Relaxed structures from a DFT study of interstitial H in amorphous In-Ga-Zn oxide (In:Ga:Zn = 1:1:2)

They can include metastable forms and reference structures, such as a clean host or a free molecule. Learned potentials proposed many of the starting structures, and made any amorphous part.

A periodic cell (Ga18HIn18O90Zn36, charge +1), relaxed in HSE06:
163
Lattice="12.8336 0 0 0 12.8336 0 0 0 12.8336" pbc="T T T"
O 3.035 7.201 0.049
O 2.224 12.612 0.03
Zn 4.875 7.92 0.079
O 7.874 9.358 0.071
Zn 5.71 12.445 0.166
O 11.508 5.213 0.307
Zn 11.856 1.659 0.507
O 7.613 12.747 0.676
Zn 8.216 7.596 1.023
Ga 8.334 1.689 1.133
O 3.682 2.108 1.115
O 0.607 7.067 1.106
O 12.449 12.697 1.115
O 10.196 7.868 1.218
O 1.612 10.036 1.326
Zn 3.066 11.23 1.31
Ga 2.175 1.096 1.388
O 10.151 1.428 1.382
O 0.824 2.378 1.376
Ga 2.213 6.219 1.447
O 9.934 10.705 1.424
Zn 7.919 10.836 1.41
O 5.614 4.641 1.505
O 4.873 11.528 1.608
O 5.401 7.797 1.897
In 11.64 6.535 2.006
Zn 4.147 3.562 2.255
In 10.779 12.444 2.265
O 2.551 4.799 2.643
Zn 10.41 9.211 2.622
O 7.894 2.201 2.828
Zn 0.715 3.634 2.828
O 2.495 0.066 2.909
In 6.254 6.043 2.856
O 7.97 7.143 2.868
Zn 1.117 8.864 2.863
O 2.566 7.489 2.986
O 7.071 10.557 3.11
O 12.063 8.445 3.228
O 12.161 5.024 3.288
Ga 4.287 8.158 3.281
Ga 5.346 11.117 3.335
Zn 1.032 11.932 3.632
O 9.215 12.449 3.639
Zn 6.557 2.948 3.929
O 12.092 12.493 3.892
O 4.663 2.784 4.03
O 4.157 9.836 3.963
Zn 3.761 0.906 4.217
O 4.814 6.67 4.337
O 9.379 9.409 4.272
Ga 8.407 10.966 4.303
O 1.103 10.167 4.417
In 9.073 1.523 4.467
O 7.013 4.872 4.494
In 2.908 5.784 4.514
Ga 8.445 7.821 4.499
O 5.249 12.463 4.574
O 0.698 3.299 4.747
Zn 12.03 9.516 4.872
O 9.752 6.562 4.957
Ga 12.582 4.836 5.097
Ga 8.78 5.033 5.24
O 1.076 6.165 5.327
O 9.304 3.342 5.375
Zn 2.763 9.997 5.426
O 7.194 1.556 5.574
O 7.063 7.835 5.678
Ga 11.719 12.609 5.68
O 3.095 1.481 5.923
O 7.727 11.401 5.949
O 10.316 0.871 6.034
Ga 6.449 12.769 5.955
O 11.16 10.876 6.091
Zn 1.277 2.131 6.152
O 3.758 4.999 6.246
In 4.395 2.974 6.266
In 6.104 5.912 6.31
O 2.745 8.225 6.404
O 12.161 8.227 6.371
O 0.426 0.347 6.51
Zn 10.747 6.777 6.641
Ga 1.023 7.499 6.571
O 11.665 5.016 6.665
O 2.888 11.455 6.723
Zn 7.874 2.957 6.849
Zn 7.04 9.299 6.94
O 8.145 5.398 6.955
O 6.111 3.773 7.104
Zn 9.407 11.334 7.141
O 5.171 9.709 7.338
Zn 11.905 9.82 7.566
O 5.702 12.617 7.633
Ga 4.124 8.227 7.701
O 8.748 9.622 7.706
Ga 4.379 11.328 7.722
Ga 1.43 12.147 7.671
O 1.41 3.388 7.759
Zn 10.393 1.551 7.86
Zn 2.845 4.717 7.967
O 5.343 6.891 8.007
Zn 12.517 4.101 8.169
O 0.658 10.62 8.243
O 0.79 6.929 8.281
O 3.964 3.024 8.441
O 8.972 2.864 8.452
O 10.064 6.777 8.533
O 10.189 12.465 8.466
In 8.944 5.005 8.836
O 11.812 2.325 8.929
Zn 2.333 2.284 9.12
O 1.718 0.392 9.186
In 5.729 3.568 9.265
O 3.242 8.495 9.306
O 11.465 9.103 9.332
In 9.294 8.81 9.455
O 4.074 11.584 9.537
In 11.869 7.045 9.601
Ga 2.016 7.187 9.606
O 2.956 5.631 9.665
O 6.703 1.798 9.782
In 5.811 12.797 9.819
O 7.095 5.023 9.862
Zn 6.206 6.838 9.85
Zn 0.014 1.054 10.032
O 12.353 5.067 10.041
O 7.309 8.448 10.098
Zn 0.185 10.252 10.074
Ga 10.514 12.123 10.197
In 8.526 2.345 10.581
Zn 11.43 3.428 10.551
Zn 3.612 9.963 10.568
O 9.654 4.14 10.741
O 12.285 12.108 10.725
Zn 2.844 0.084 10.916
O 0.756 7.328 10.965
O 9.605 10.662 10.951
O 6.841 11.448 11.015
O 9.592 0.657 11.101
O 2.495 2.133 11.068
O 10.038 7.684 11.166
O 1.796 10.222 11.269
O 4.996 3.813 11.376
Ga 6.752 9.622 11.389
H 9.309 7.137 11.505
O 4.756 0.442 11.594
O 12.481 2.261 11.643
In 3.62 5.435 11.594
O 5.449 6.466 11.668
O 4.986 9.501 11.843
Zn 8.433 12.142 11.82
Zn 0.165 5.619 11.978
Zn 4.211 2.23 12.096
Zn 1.327 3.025 12.32
O 12.278 9.65 12.296
In 6.621 4.702 12.437
Zn 9.789 5.033 12.484
In 10.272 9.385 12.525
O 7.841 2.838 12.585
O 1.898 4.848 12.649
In 1.294 8.577 12.594
In 0.445 11.445 12.629
O 8.194 5.966 12.809

A periodic cell (Ga18HIn18O90Zn36, charge +1), relaxed in r2SCAN:
163
Lattice="12.8336 0 0 0 12.8336 0 0 0 12.8336" pbc="T T T"
O 3.011 7.18 0.032
O 7.785 9.44 0.032
O 2.203 12.571 0.002
Zn 5.715 12.431 0.083
O 11.431 5.422 0.191
O 8.009 6.063 0.21
Zn 11.816 1.66 0.497
O 7.607 12.757 0.674
Zn 7.414 7.766 0.92
Ga 8.322 1.704 1.124
O 3.662 2.075 1.109
O 12.448 12.707 1.104
Zn 3.116 11.184 1.235
O 0.672 7.091 1.26
O 1.664 10.014 1.329
Ga 2.154 1.051 1.373
O 10.136 1.41 1.392
O 0.812 2.355 1.379
Ga 2.253 6.165 1.446
O 10.084 7.726 1.428
O 9.907 10.641 1.407
Zn 7.92 10.904 1.414
O 5.563 4.597 1.458
O 4.906 11.53 1.566
O 5.523 7.771 1.749
H 9.279 7.359 1.922
In 11.7 6.448 2.041
In 10.777 12.405 2.245
Zn 4.143 3.514 2.265
Zn 10.536 9.281 2.63
O 2.56 4.756 2.66
O 7.909 2.222 2.829
In 6.397 5.886 2.802
O 8.003 7.219 2.8
Zn 1.18 8.782 2.843
O 2.502 0.04 2.905
Zn 0.775 3.574 2.857
O 2.709 7.464 2.966
O 7.087 10.518 3.102
Ga 4.446 8.119 3.219
O 12.102 8.415 3.235
O 12.174 4.923 3.305
Ga 5.368 11.124 3.303
Zn 1.063 11.853 3.591
O 9.204 12.433 3.616
O 4.239 9.784 3.926
O 12.107 12.378 3.877
O 4.66 2.749 4.041
Zn 6.553 2.867 3.968
Zn 3.729 0.871 4.233
O 4.946 6.61 4.248
O 9.426 9.401 4.264
Ga 8.426 10.938 4.305
In 9.121 1.528 4.447
O 1.156 10.101 4.394
O 7.096 4.809 4.484
In 2.961 5.818 4.502
Ga 8.474 7.824 4.492
O 5.264 12.464 4.549
O 0.763 3.283 4.772
O 9.783 6.551 4.923
Zn 12.071 9.525 4.859
Ga 12.622 4.81 5.119
Ga 8.847 5.007 5.271
O 1.096 6.168 5.308
O 9.362 3.314 5.439
Zn 2.823 9.946 5.385
O 7.222 1.548 5.565
O 7.081 7.846 5.659
Ga 11.739 12.577 5.666
Ga 6.473 12.754 5.932
O 10.349 0.858 6.025
O 3.097 1.441 5.953
O 7.742 11.374 5.955
O 11.158 10.855 6.084
Zn 1.285 2.117 6.183
O 3.803 5.014 6.236
In 4.403 2.952 6.268
In 6.126 5.907 6.276
O 12.168 8.226 6.34
O 2.781 8.181 6.376
O 0.436 0.346 6.494
Zn 10.779 6.791 6.634
Ga 1.029 7.497 6.572
O 2.924 11.447 6.646
O 11.67 5.014 6.663
Zn 7.897 2.924 6.876
O 8.161 5.42 6.955
Zn 7.07 9.286 6.958
O 6.138 3.761 7.089
Zn 9.422 11.303 7.165
O 5.191 9.69 7.317
Zn 11.889 9.8 7.553
Ga 1.475 12.148 7.622
O 5.702 12.627 7.601
Ga 4.136 8.212 7.7
O 8.764 9.601 7.746
Ga 4.396 11.313 7.68
O 1.391 3.405 7.755
Zn 10.423 1.558 7.851
Zn 2.842 4.723 7.933
O 5.357 6.875 7.994
O 0.715 10.589 8.133
Zn 12.497 4.13 8.208
O 0.745 6.973 8.292
O 3.947 3.014 8.432
O 9.007 2.882 8.465
O 10.082 6.82 8.5
O 10.211 12.467 8.454
In 8.961 5.045 8.845
O 11.781 2.359 8.976
Zn 2.293 2.308 9.126
O 1.696 0.389 9.174
In 5.721 3.594 9.248
O 3.244 8.492 9.304
O 11.485 9.193 9.344
In 9.284 8.747 9.513
O 4.051 11.584 9.489
O 2.927 5.619 9.633
Ga 1.995 7.19 9.594
O 6.725 1.828 9.744
In 11.814 7.106 9.72
In 5.768 0.026 9.775
Zn 6.185 6.856 9.831
O 7.084 5.049 9.883
Zn 12.815 1.074 10.037
O 12.342 5.074 10.027
Zn 0.227 10.312 9.956
O 7.234 8.501 10.068
Ga 10.504 12.101 10.193
Zn 3.525 10.004 10.53
In 8.553 2.395 10.589
Zn 11.352 3.494 10.628
O 12.287 12.088 10.716
O 9.604 4.293 10.784
Zn 2.796 0.11 10.909
O 0.77 7.302 10.992
O 9.566 10.666 10.973
O 6.795 11.532 11.03
O 9.616 0.672 11.097
O 2.462 2.158 11.066
O 10.116 7.592 11.178
O 1.697 10.182 11.247
Ga 6.673 9.704 11.32
O 4.979 3.808 11.353
O 4.702 0.461 11.56
In 3.599 5.417 11.569
O 5.41 6.498 11.621
O 12.442 2.289 11.652
O 4.908 9.593 11.83
Zn 8.435 12.174 11.812
Zn 0.154 5.564 11.933
Zn 4.194 2.244 12.103
Zn 9.734 5.828 12.186
Zn 1.3 3.016 12.341
In 6.645 4.685 12.39
In 10.153 9.258 12.502
O 7.746 2.773 12.555
In 1.229 8.543 12.627
O 12.183 9.569 12.593
In 0.389 11.389 12.632
O 1.875 4.841 12.669
Zn 4.769 7.959 12.798

A periodic cell (Ga18HIn18O90Zn36, charge +1), relaxed in HSE06:
163
Lattice="12.8336 0 0 0 12.8336 0 0 0 12.8336" pbc="T T T"
O 3.003 7.178 0.018
O 7.781 9.444 0.023
O 2.205 12.573 0.008
O 11.428 5.428 0.192
O 8 6.057 0.195
Zn 5.681 12.565 0.212
Zn 11.837 1.647 0.497
O 7.596 12.76 0.662
Zn 7.419 7.762 0.912
Ga 8.337 1.709 1.125
O 3.698 2.059 1.106
O 12.44 12.69 1.1
O 0.672 7.083 1.233
Zn 3.105 11.192 1.237
O 1.672 10.001 1.311
Ga 2.179 1.055 1.375
O 10.141 1.395 1.374
O 0.838 2.35 1.369
Ga 2.255 6.173 1.435
O 10.082 7.713 1.439
O 9.906 10.636 1.413
Zn 7.917 10.896 1.409
O 5.592 4.593 1.488
O 4.884 11.552 1.61
O 5.519 7.775 1.739
H 9.284 7.343 1.925
In 11.711 6.454 2.024
In 10.771 12.402 2.237
Zn 4.155 3.509 2.265
O 2.573 4.768 2.647
Zn 10.509 9.265 2.643
O 7.917 2.197 2.833
Zn 0.773 3.58 2.843
In 6.389 5.903 2.817
O 7.992 7.217 2.804
Zn 1.18 8.801 2.835
O 2.494 0.064 2.919
O 2.702 7.466 2.952
O 7.086 10.546 3.104
Ga 4.436 8.119 3.201
O 12.106 8.429 3.22
O 12.188 4.947 3.294
Ga 5.365 11.12 3.331
Zn 1.051 11.885 3.61
O 9.217 12.433 3.621
O 4.245 9.773 3.932
O 12.085 12.367 3.872
O 4.678 2.749 4.041
Zn 6.575 2.877 3.974
Zn 3.747 0.876 4.245
O 4.932 6.619 4.23
O 9.398 9.398 4.264
Ga 8.424 10.948 4.308
O 1.17 10.119 4.386
In 9.111 1.511 4.462
O 7.087 4.826 4.489
In 2.969 5.821 4.486
Ga 8.459 7.82 4.496
O 5.263 12.452 4.579
O 0.74 3.271 4.753
O 9.763 6.553 4.937
Zn 12.101 9.523 4.859
Ga 12.633 4.81 5.105
Ga 8.839 5.007 5.267
O 1.119 6.154 5.31
O 9.34 3.313 5.41
Zn 2.823 9.949 5.396
O 7.225 1.537 5.574
O 7.079 7.828 5.675
Ga 11.726 12.572 5.662
O 10.356 0.869 6.024
O 3.106 1.467 5.953
O 7.752 11.385 5.957
Ga 6.474 12.751 5.955
O 11.16 10.85 6.086
Zn 1.283 2.118 6.168
O 3.799 5.019 6.219
In 4.397 2.975 6.259
In 6.138 5.9 6.298
O 12.184 8.218 6.333
O 2.774 8.187 6.391
O 0.444 0.33 6.458
O 11.686 5.013 6.646
Zn 10.784 6.78 6.638
Ga 1.035 7.479 6.572
O 2.923 11.443 6.672
Zn 7.894 2.937 6.869
O 8.162 5.392 6.958
Zn 7.06 9.259 6.988
O 6.126 3.761 7.084
Zn 9.42 11.285 7.179
O 5.184 9.697 7.354
Zn 11.905 9.786 7.548
Ga 1.462 12.153 7.619
O 5.703 12.62 7.621
O 1.396 3.403 7.749
Ga 4.13 8.214 7.707
Ga 4.39 11.321 7.707
O 8.754 9.591 7.768
Zn 10.407 1.548 7.865
Zn 2.842 4.725 7.931
O 5.354 6.882 7.989
O 0.701 10.608 8.146
Zn 12.504 4.129 8.203
O 0.74 6.97 8.29
O 3.956 3.041 8.429
O 8.987 2.876 8.472
O 10.079 6.798 8.51
O 10.21 12.457 8.464
In 8.954 5.031 8.848
O 11.777 2.363 8.971
Zn 2.316 2.291 9.101
O 1.681 0.4 9.159
In 5.727 3.585 9.247
O 3.23 8.491 9.303
O 11.482 9.174 9.336
In 9.291 8.739 9.521
O 4.034 11.612 9.512
O 2.923 5.635 9.632
Ga 1.982 7.194 9.593
In 11.806 7.101 9.72
In 5.784 0.014 9.79
O 6.708 1.829 9.762
Zn 6.195 6.843 9.837
O 7.079 5.039 9.857
Zn 12.808 1.077 10.037
O 12.336 5.083 10.028
Zn 0.208 10.321 9.963
O 7.258 8.471 10.08
Ga 10.493 12.107 10.205
Zn 3.524 9.999 10.53
In 8.533 2.399 10.595
Zn 11.353 3.498 10.617
O 12.275 12.095 10.728
O 9.595 4.277 10.776
Zn 2.814 0.102 10.903
O 6.862 11.485 10.886
O 0.759 7.315 10.986
O 9.588 10.663 10.988
O 9.583 0.675 11.083
O 2.475 2.137 11.055
O 10.125 7.606 11.185
Ga 6.683 9.702 11.298
O 1.692 10.187 11.251
O 4.983 3.82 11.36
O 4.74 0.453 11.582
In 3.598 5.421 11.553
O 5.405 6.48 11.625
O 12.444 2.297 11.651
O 4.924 9.58 11.806
Zn 8.402 12.168 11.788
Zn 0.157 5.579 11.938
Zn 4.196 2.245 12.082
Zn 9.731 5.824 12.182
Zn 1.31 3.008 12.323
In 6.631 4.679 12.42
In 10.167 9.27 12.502
O 7.742 2.777 12.564
O 1.885 4.837 12.646
In 1.222 8.547 12.617
O 12.189 9.581 12.593
In 0.394 11.391 12.632
Zn 4.763 7.954 12.784

A periodic cell (Ga18HIn18O90Zn36, charge -1), relaxed in r2SCAN:
163
Lattice="12.8336 0 0 0 12.8336 0 0 0 12.8336" pbc="T T T"
O 7.752 9.387 0.034
O 11.456 5.365 0.142
O 3.046 7.2 0.059
Zn 4.886 7.954 0.052
O 2.251 12.654 0.073
O 8.097 5.939 0.213
Zn 5.469 0.139 0.511
Zn 11.888 1.614 0.533
O 7.494 12.802 0.675
Zn 8.086 7.682 1.01
Ga 8.34 1.7 1.106
O 4.079 1.814 1.084
O 0.642 7.113 1.202
O 10.117 7.835 1.2
O 12.421 12.648 1.158
O 0.896 2.328 1.32
O 1.62 10 1.336
Zn 3.087 11.194 1.336
O 10.149 1.395 1.368
O 9.818 10.662 1.394
Zn 7.771 10.857 1.365
O 5.541 4.586 1.493
Ga 2.233 6.199 1.457
Ga 2.348 1.117 1.569
O 4.923 11.486 1.59
In 11.608 6.489 1.949
O 5.4 7.785 1.868
In 10.711 12.371 2.237
Zn 4.167 3.406 2.295
O 2.595 4.759 2.623
Zn 10.331 9.184 2.588
O 7.933 2.228 2.815
In 6.294 6.002 2.785
Zn 1.068 8.755 2.835
Zn 0.856 3.531 2.854
O 7.923 7.247 2.89
O 2.546 12.544 2.854
O 2.607 7.461 3.016
H 2.619 2.106 3.098
O 7.039 10.564 3.134
O 12.212 4.973 3.221
O 11.985 8.414 3.202
Ga 4.33 8.147 3.293
Ga 5.304 11.147 3.355
Zn 0.95 11.787 3.492
O 9.183 12.447 3.648
Zn 6.621 2.964 3.947
O 12.06 12.419 3.881
O 4.171 9.818 3.999
O 4.758 2.84 4.116
Zn 3.611 0.954 4.182
O 4.871 6.643 4.336
O 9.393 9.427 4.303
Ga 8.381 10.963 4.321
O 1.043 10.064 4.398
In 9.119 1.535 4.456
O 7.078 4.89 4.463
In 2.93 5.768 4.503
Ga 8.436 7.843 4.531
O 5.202 12.537 4.549
O 0.658 3.269 4.767
Zn 11.941 9.497 4.835
O 9.775 6.587 4.942
Ga 12.561 4.829 5.053
Ga 8.821 5.047 5.24
O 1.067 6.152 5.302
O 9.346 3.352 5.388
Zn 2.711 9.988 5.387
O 7.239 1.565 5.573
O 7.068 7.868 5.728
Ga 11.727 12.586 5.676
Ga 6.43 12.796 5.923
O 10.338 0.873 6.043
O 3.067 1.454 5.959
O 7.705 11.409 5.975
O 11.137 10.869 6.104
Zn 1.26 2.13 6.172
In 4.399 2.948 6.271
O 3.744 4.992 6.257
In 6.098 5.926 6.27
O 12.154 8.234 6.341
O 2.744 8.21 6.374
O 0.4 0.359 6.543
O 11.65 5.012 6.633
Zn 10.774 6.794 6.636
Ga 1.011 7.491 6.551
O 2.862 11.446 6.68
Zn 7.888 2.964 6.855
O 8.144 5.405 6.94
Zn 7.051 9.318 7.012
O 6.121 3.781 7.092
Zn 9.402 11.33 7.189
O 5.17 9.721 7.334
Zn 11.911 9.818 7.556
O 5.652 12.671 7.588
Ga 4.117 8.232 7.679
O 8.769 9.614 7.744
Ga 4.361 11.347 7.68
Ga 1.432 12.153 7.677
O 1.376 3.393 7.769
Zn 10.405 1.556 7.87
Zn 2.821 4.713 7.958
O 5.32 6.88 7.993
Zn 12.479 4.129 8.18
O 0.677 10.614 8.239
O 0.746 6.949 8.271
O 8.987 2.877 8.448
O 3.941 3.01 8.438
O 10.083 6.8 8.482
O 10.185 12.483 8.496
In 8.957 5.04 8.826
O 11.768 2.368 8.975
Zn 2.297 2.283 9.119
O 1.688 0.397 9.21
In 5.722 3.588 9.241
O 3.224 8.509 9.279
O 11.474 9.167 9.318
In 9.293 8.751 9.512
O 4.027 11.609 9.491
O 2.939 5.628 9.647
Ga 1.999 7.193 9.568
O 6.709 1.819 9.742
In 11.815 7.092 9.71
Zn 6.183 6.829 9.834
In 5.797 12.811 9.796
O 7.088 5.04 9.853
Zn 12.797 1.075 10.031
O 12.362 5.068 10.012
O 7.27 8.424 10.045
Zn 0.154 10.289 10.074
Ga 10.463 12.118 10.248
Zn 3.578 10.001 10.524
In 8.531 2.392 10.585
Zn 11.371 3.501 10.644
O 9.612 4.265 10.747
O 6.958 11.371 10.682
O 12.257 12.133 10.746
Zn 2.831 0.077 10.958
O 0.795 7.318 10.976
O 9.586 10.643 10.989
O 9.519 0.645 11.143
O 2.488 2.156 11.064
O 10.156 7.567 11.134
O 4.984 3.839 11.339
Ga 6.704 9.646 11.299
O 1.782 10.259 11.25
O 4.761 0.429 11.568
In 3.614 5.463 11.59
O 12.435 2.272 11.655
O 5.447 6.485 11.655
O 4.944 9.503 11.771
Zn 8.28 12.147 11.809
Zn 0.195 5.583 11.928
Zn 4.218 2.251 12.008
Zn 9.776 5.8 12.125
Zn 1.306 2.996 12.319
O 12.287 9.658 12.325
In 6.631 4.678 12.442
In 10.273 9.285 12.47
O 7.726 2.767 12.552
In 1.3 8.578 12.595
In 0.483 11.463 12.642
O 1.895 4.834 12.657

A periodic cell (Ga18HIn18O90Zn36, charge -1), relaxed in HSE06:
163
Lattice="12.8336 0 0 0 12.8336 0 0 0 12.8336" pbc="T T T"
O 3.035 7.198 0.045
Zn 4.876 7.943 0.046
O 7.757 9.385 0.039
O 11.457 5.377 0.142
O 2.239 12.655 0.07
O 8.091 5.93 0.184
Zn 5.469 0.134 0.517
Zn 11.896 1.609 0.528
O 7.498 12.799 0.673
Zn 8.104 7.661 1.003
Ga 8.342 1.694 1.111
O 4.076 1.816 1.075
O 12.41 12.638 1.145
O 0.643 7.114 1.184
O 10.127 7.835 1.198
O 10.147 1.383 1.349
O 0.902 2.329 1.31
O 1.62 10 1.324
Zn 3.069 11.22 1.344
O 9.83 10.665 1.399
Zn 7.783 10.851 1.372
O 5.564 4.579 1.535
Ga 2.236 6.216 1.453
Ga 2.35 1.129 1.556
O 4.906 11.499 1.61
In 11.621 6.496 1.936
O 5.378 7.775 1.869
In 10.71 12.377 2.232
Zn 4.162 3.398 2.311
O 2.601 4.786 2.622
Zn 10.33 9.181 2.59
O 7.944 2.21 2.822
In 6.272 6.02 2.808
Zn 1.068 8.777 2.829
Zn 0.871 3.534 2.85
O 7.906 7.246 2.887
O 2.532 12.583 2.858
O 2.599 7.473 3.011
H 2.628 2.153 3.082
O 7.038 10.58 3.136
O 12.218 4.995 3.213
O 11.991 8.423 3.195
Ga 4.317 8.155 3.29
Ga 5.306 11.149 3.363
Zn 0.948 11.808 3.507
O 9.196 12.445 3.652
Zn 6.645 2.98 3.948
O 12.046 12.414 3.876
O 4.173 9.82 4
O 4.782 2.83 4.121
Zn 3.635 0.963 4.189
O 4.856 6.66 4.338
O 9.374 9.422 4.293
Ga 8.383 10.966 4.318
O 1.056 10.08 4.396
In 9.108 1.518 4.472
O 7.067 4.91 4.473
In 2.93 5.786 4.498
Ga 8.429 7.839 4.524
O 5.209 12.525 4.568
O 0.635 3.262 4.755
Zn 11.967 9.495 4.839
O 9.759 6.586 4.947
Ga 12.566 4.831 5.038
Ga 8.814 5.048 5.235
O 1.078 6.146 5.305
O 9.318 3.35 5.36
Zn 2.717 9.99 5.399
O 7.247 1.548 5.588
O 7.075 7.851 5.733
Ga 11.721 12.585 5.671
Ga 6.435 12.786 5.939
O 10.353 0.888 6.038
O 3.077 1.482 5.954
O 7.715 11.409 5.971
O 11.139 10.868 6.106
Zn 1.26 2.133 6.16
O 3.732 4.995 6.242
In 4.397 2.974 6.26
In 6.116 5.925 6.29
O 12.163 8.228 6.34
O 2.735 8.213 6.388
O 0.41 0.345 6.516
O 11.66 5.01 6.616
Zn 10.774 6.783 6.638
Ga 1.011 7.478 6.554
O 2.866 11.444 6.702
Zn 7.884 2.973 6.848
O 8.151 5.386 6.941
Zn 7.046 9.296 7.022
O 6.112 3.786 7.087
Zn 9.401 11.309 7.194
O 5.164 9.716 7.349
Zn 11.923 9.809 7.554
O 5.665 12.65 7.605
Ga 4.112 8.229 7.684
Ga 4.364 11.342 7.698
Ga 1.427 12.157 7.674
O 1.381 3.391 7.767
O 8.755 9.606 7.77
Zn 10.389 1.545 7.88
Zn 2.824 4.713 7.958
O 5.321 6.886 7.988
Zn 12.487 4.129 8.172
O 0.666 10.63 8.245
O 0.742 6.949 8.273
O 3.954 3.032 8.435
O 8.968 2.87 8.454
O 10.08 6.779 8.491
O 10.18 12.471 8.498
In 8.951 5.027 8.825
O 11.766 2.369 8.965
Zn 2.32 2.273 9.102
O 1.681 0.404 9.2
In 5.73 3.58 9.24
O 3.216 8.503 9.277
O 11.47 9.154 9.313
In 9.297 8.741 9.521
O 4.033 11.611 9.504
O 2.934 5.64 9.649
Ga 1.988 7.195 9.57
In 11.807 7.091 9.709
O 6.695 1.815 9.758
O 7.082 5.037 9.816
Zn 6.194 6.822 9.849
In 5.804 12.799 9.806
Zn 12.79 1.074 10.03
O 12.354 5.079 10.01
O 7.283 8.416 10.062
Zn 0.146 10.294 10.076
Ga 10.455 12.115 10.248
Zn 3.577 9.991 10.526
In 8.514 2.394 10.592
Zn 11.375 3.501 10.624
O 9.604 4.246 10.736
O 6.959 11.367 10.688
O 12.245 12.134 10.75
Zn 2.837 0.083 10.959
O 0.784 7.332 10.971
O 9.594 10.64 10.999
O 9.502 0.649 11.118
O 2.498 2.151 11.055
O 10.162 7.576 11.134
O 4.994 3.844 11.348
Ga 6.715 9.643 11.305
O 1.777 10.254 11.257
O 4.771 0.424 11.567
O 12.435 2.278 11.649
In 3.613 5.457 11.578
O 5.44 6.463 11.665
O 4.957 9.488 11.762
Zn 8.284 12.148 11.808
Zn 0.199 5.598 11.93
Zn 4.227 2.245 11.997
Zn 9.778 5.786 12.115
Zn 1.309 2.993 12.305
O 12.286 9.664 12.33
In 6.615 4.665 12.486
In 10.281 9.285 12.472
O 7.724 2.767 12.561
O 1.902 4.833 12.639
In 1.292 8.582 12.59
In 0.48 11.459 12.644
